Relaxed structures: TiN(001) on Ta-ended Ta2N(10−11) (ε-Fe2N structure)

The metal film is strained to fit the substrate, and the learned potential PET-MAD placed it. DFT then relaxed the substrate's upper half and the film's two nearest planes, with the rest of the film rigid.

The substrate's slab alone (36 N and 72 Ta atoms), relaxed in r2SCAN+rVV10:
108
Lattice="-3.8615 9.8264 0 -12.5026 -4.9132 0 0 0 28.4281" pbc="T T F"
N -9.822 -3.585 5.5
N -11.752 1.328 5.5
N -4.536 1.328 5.5
N -6.467 6.242 5.5
Ta -9.708 1.009 5.64
Ta -2.491 1.009 5.64
Ta -11.638 5.923 5.64
Ta -4.422 5.923 5.64
Ta -11.874 -3.684 5.957
N -8.078 -0.297 6.042
N -0.861 -0.297 6.042
Ta -13.805 1.229 5.957
Ta -6.588 1.229 5.957
N -10.009 4.616 6.042
N -2.792 4.616 6.042
Ta -8.519 6.143 5.957
Ta -9.633 -1.769 6.505
Ta -11.563 3.144 6.505
Ta -4.347 3.144 6.505
Ta -6.277 8.058 6.505
N -11.768 -1.759 6.614
N -4.551 -1.759 6.614
N -13.699 3.155 6.614
N -6.482 3.155 6.614
Ta -6.686 -1.654 6.89
Ta -8.617 3.26 6.89
Ta -1.4 3.26 6.89
Ta -3.331 8.173 6.89
Ta -11.67 0.173 7.452
Ta -4.453 0.173 7.452
Ta -13.6 5.086 7.452
Ta -6.384 5.086 7.452
Ta -8.551 0.456 8.083
Ta -1.335 0.456 8.083
Ta -10.482 5.369 8.083
Ta -3.265 5.369 8.083
Ta -11.557 -2.638 8.646
Ta -13.488 2.275 8.646
Ta -6.271 2.275 8.646
Ta -8.202 7.189 8.646
N -6.479 -2.501 8.883
N -8.409 2.412 8.883
N -1.193 2.412 8.883
N -3.124 7.325 8.883
Ta -8.604 -2.422 9.107
Ta -10.535 2.491 9.107
Ta -3.318 2.491 9.107
Ta -5.249 7.405 9.107
N -10.066 -3.955 9.438
N -11.996 0.958 9.438
N -4.78 0.958 9.438
N -6.71 5.871 9.438
Ta -13.467 -0.565 9.728
Ta -6.25 -0.565 9.728
Ta -15.398 4.348 9.728
Ta -8.181 4.348 9.728
N -8.388 -0.46 9.996
N -1.171 -0.46 9.996
N -10.319 4.453 9.996
N -3.102 4.453 9.996
Ta -10.543 -0.361 10.257
Ta -3.321 -0.359 10.256
Ta -12.471 4.554 10.256
Ta -5.253 4.555 10.256
Ta -8.191 1.522 10.892
Ta -0.967 1.518 10.879
Ta -10.121 6.435 10.896
Ta -2.894 6.427 10.874
Ta -5.225 1.743 11.347
Ta -10.521 -3.174 11.351
Ta -12.446 1.737 11.351
Ta -7.155 6.658 11.351
Ta -8.191 -1.323 11.923
Ta -10.117 3.591 11.921
Ta -2.893 3.59 11.913
Ta -4.82 8.499 11.914
N -10.335 -1.212 12.204
N -3.109 -1.21 12.216
N -12.259 3.701 12.205
N -5.04 3.7 12.214
Ta -12.477 -1.1 12.574
Ta -5.249 -1.093 12.598
Ta -14.401 3.808 12.551
Ta -7.18 3.827 12.594
N -1.418 2.248 12.848
N -3.344 7.161 12.823
N -8.648 2.267 12.902
N -10.582 7.181 12.92
Ta -2.926 0.793 13.03
Ta -4.843 5.698 13.046
Ta -10.123 0.769 13.081
Ta -12.06 5.684 13.072
N -12.233 0.83 13.412
N -5.004 0.857 13.416
N -14.172 5.727 13.409
N -6.927 5.78 13.419
Ta -12.389 -4.009 13.548
Ta -7.059 0.995 13.532
Ta -8.985 5.909 13.539
Ta -14.309 0.936 13.564
Ta -10.102 -2.164 14.033
Ta -12.012 2.766 14.04
Ta -4.734 2.792 14.053
Ta -6.629 7.712 14.055
Ta -7.531 -1.534 14.53
Ta -9.43 3.357 14.533
Ta -2.101 3.225 14.552
Ta -3.964 8.081 14.567

The substrate's slab alone (36 N and 72 Ta atoms), relaxed in r2SCAN+rVV10:
108
Lattice="-3.8615 9.8264 0 -12.5026 -4.9132 0 0 0 28.4281" pbc="T T F"
N -9.822 -3.585 5.5
N -11.752 1.328 5.5
N -4.536 1.328 5.5
N -6.467 6.242 5.5
Ta -9.708 1.009 5.64
Ta -2.491 1.009 5.64
Ta -11.638 5.923 5.64
Ta -4.422 5.923 5.64
Ta -11.874 -3.684 5.957
N -8.078 -0.297 6.042
N -0.861 -0.297 6.042
Ta -13.805 1.229 5.957
Ta -6.588 1.229 5.957
N -10.009 4.616 6.042
N -2.792 4.616 6.042
Ta -8.519 6.143 5.957
Ta -9.633 -1.769 6.505
Ta -11.563 3.144 6.505
Ta -4.347 3.144 6.505
Ta -6.277 8.058 6.505
N -11.768 -1.759 6.614
N -4.551 -1.759 6.614
N -13.699 3.155 6.614
N -6.482 3.155 6.614
Ta -6.686 -1.654 6.89
Ta -8.617 3.26 6.89
Ta -1.4 3.26 6.89
Ta -3.331 8.173 6.89
Ta -11.67 0.173 7.452
Ta -4.453 0.173 7.452
Ta -13.6 5.086 7.452
Ta -6.384 5.086 7.452
Ta -8.551 0.456 8.083
Ta -1.335 0.456 8.083
Ta -10.482 5.369 8.083
Ta -3.265 5.369 8.083
Ta -11.557 -2.638 8.646
Ta -13.488 2.275 8.646
Ta -6.271 2.275 8.646
Ta -8.202 7.189 8.646
N -6.479 -2.501 8.883
N -8.409 2.412 8.883
N -1.193 2.412 8.883
N -3.124 7.325 8.883
Ta -8.604 -2.422 9.107
Ta -10.535 2.491 9.107
Ta -3.318 2.491 9.107
Ta -5.249 7.405 9.107
N -10.066 -3.955 9.438
N -11.996 0.958 9.438
N -4.78 0.958 9.438
N -6.71 5.871 9.438
Ta -13.467 -0.565 9.728
Ta -6.25 -0.565 9.728
Ta -15.398 4.348 9.728
Ta -8.181 4.348 9.728
N -8.388 -0.46 9.996
N -1.171 -0.46 9.996
N -10.319 4.453 9.996
N -3.102 4.453 9.996
Ta -10.543 -0.362 10.254
Ta -3.326 -0.362 10.254
Ta -12.473 4.551 10.254
Ta -5.257 4.551 10.254
Ta -8.188 1.519 10.885
Ta -0.971 1.519 10.885
Ta -10.119 6.432 10.885
Ta -2.902 6.432 10.885
Ta -10.51 -3.175 11.349
Ta -12.441 1.739 11.349
Ta -5.224 1.739 11.349
Ta -7.155 6.652 11.349
Ta -8.179 -1.324 11.917
Ta -10.11 3.589 11.917
Ta -2.893 3.589 11.917
Ta -4.824 8.502 11.917
N -10.325 -1.212 12.209
N -3.108 -1.212 12.209
N -12.255 3.701 12.209
N -5.039 3.701 12.209
Ta -12.466 -1.098 12.58
Ta -5.249 -1.098 12.58
Ta -14.397 3.815 12.58
Ta -7.18 3.815 12.58
N -8.635 2.256 12.878
N -1.418 2.256 12.878
N -10.566 7.17 12.878
N -3.349 7.17 12.878
Ta -10.125 0.78 13.058
Ta -2.908 0.78 13.058
Ta -12.056 5.693 13.058
Ta -4.839 5.693 13.058
N -12.22 0.843 13.414
N -5.003 0.843 13.414
N -14.15 5.757 13.414
N -6.934 5.756 13.414
Ta -12.352 -3.95 13.544
Ta -14.283 0.963 13.544
Ta -7.066 0.963 13.544
Ta -8.997 5.876 13.544
Ta -10.047 -2.134 14.044
Ta -11.978 2.78 14.044
Ta -4.761 2.78 14.044
Ta -6.692 7.693 14.044
Ta -7.436 -1.621 14.543
Ta -9.367 3.293 14.543
Ta -2.15 3.292 14.543
Ta -4.081 8.206 14.543

The strained film alone (64 N and 64 Ti atoms), relaxed in r2SCAN+rVV10:
128
Lattice="-3.8615 9.8264 0 -12.5026 -4.9132 0 0 0 28.4281" pbc="T T F"
N -7.914 -2.789 16.751
N -10.741 -2.482 16.751
N -13.568 -2.175 16.751
N -1.663 -0.332 16.751
N -4.49 -0.025 16.751
N -7.317 0.282 16.751
N -10.144 0.589 16.751
N -12.97 0.896 16.751
N -3.892 3.046 16.751
N -6.719 3.353 16.751
N -9.546 3.66 16.751
N -12.373 3.967 16.751
N -15.2 4.274 16.751
N -3.295 6.116 16.751
N -6.122 6.424 16.751
N -8.949 6.731 16.751
Ti -12.453 -3.863 16.909
Ti -6.202 -1.407 16.909
Ti -9.029 -1.1 16.909
Ti -11.856 -0.793 16.909
Ti -2.777 1.357 16.909
Ti -5.604 1.664 16.909
Ti -8.431 1.971 16.909
Ti -11.258 2.278 16.909
Ti -14.085 2.585 16.909
Ti -2.18 4.428 16.909
Ti -5.007 4.735 16.909
Ti -7.834 5.042 16.909
Ti -10.661 5.349 16.909
Ti -13.488 5.656 16.909
Ti -4.409 7.805 16.909
Ti -7.236 8.113 16.909
N -12.453 -3.863 18.901
Ti -7.914 -2.788 18.922
Ti -10.741 -2.481 18.922
Ti -13.568 -2.174 18.922
N -6.202 -1.406 18.901
N -9.028 -1.099 18.901
N -11.855 -0.792 18.901
Ti -1.663 -0.332 18.922
Ti -4.489 -0.025 18.922
Ti -7.316 0.282 18.922
Ti -10.143 0.59 18.922
Ti -12.97 0.897 18.922
N -2.777 1.357 18.901
N -5.604 1.664 18.901
N -8.431 1.972 18.901
N -11.258 2.279 18.901
N -14.085 2.586 18.901
Ti -3.892 3.046 18.922
Ti -6.719 3.353 18.922
Ti -9.546 3.66 18.922
Ti -12.373 3.967 18.922
Ti -15.2 4.274 18.922
N -2.18 4.428 18.901
N -5.007 4.735 18.901
N -7.834 5.042 18.901
N -10.66 5.349 18.901
N -13.487 5.656 18.901
Ti -3.295 6.117 18.922
Ti -6.121 6.424 18.922
Ti -8.948 6.731 18.922
N -4.409 7.806 18.901
N -7.236 8.113 18.901
Ti -12.454 -3.864 21.032
N -7.915 -2.789 21.033
N -10.741 -2.482 21.033
N -13.568 -2.175 21.033
Ti -6.202 -1.407 21.032
Ti -9.029 -1.1 21.032
Ti -11.856 -0.793 21.032
N -1.663 -0.332 21.033
N -4.49 -0.025 21.033
N -7.317 0.282 21.033
N -10.144 0.589 21.033
N -12.971 0.896 21.033
Ti -2.778 1.357 21.032
Ti -5.605 1.664 21.032
Ti -8.432 1.971 21.032
Ti -11.259 2.278 21.032
Ti -14.086 2.585 21.032
N -3.893 3.046 21.033
N -6.72 3.353 21.033
N -9.546 3.66 21.033
N -12.373 3.967 21.033
N -15.2 4.274 21.033
Ti -2.181 4.427 21.032
Ti -5.007 4.734 21.032
Ti -7.834 5.041 21.032
Ti -10.661 5.349 21.032
Ti -13.488 5.656 21.032
N -3.295 6.116 21.033
N -6.122 6.423 21.033
N -8.949 6.73 21.033
Ti -4.41 7.805 21.032
Ti -7.237 8.112 21.032
N -12.454 -3.864 23.145
Ti -7.915 -2.789 23.145
Ti -10.741 -2.482 23.145
Ti -13.568 -2.175 23.145
N -6.202 -1.407 23.145
N -9.029 -1.1 23.145
N -11.856 -0.793 23.145
Ti -1.663 -0.332 23.145
Ti -4.49 -0.025 23.145
Ti -7.317 0.282 23.145
Ti -10.144 0.589 23.145
Ti -12.971 0.896 23.145
N -2.778 1.357 23.145
N -5.605 1.664 23.145
N -8.432 1.971 23.145
N -11.259 2.278 23.145
N -14.086 2.585 23.145
Ti -3.893 3.046 23.145
Ti -6.72 3.353 23.145
Ti -9.546 3.66 23.145
Ti -12.373 3.967 23.145
Ti -15.2 4.274 23.145
N -2.181 4.427 23.145
N -5.007 4.734 23.145
N -7.834 5.041 23.145
N -10.661 5.349 23.145
N -13.488 5.656 23.145
Ti -3.295 6.116 23.145
Ti -6.122 6.423 23.145
Ti -8.949 6.73 23.145
N -4.41 7.805 23.145
N -7.237 8.112 23.145
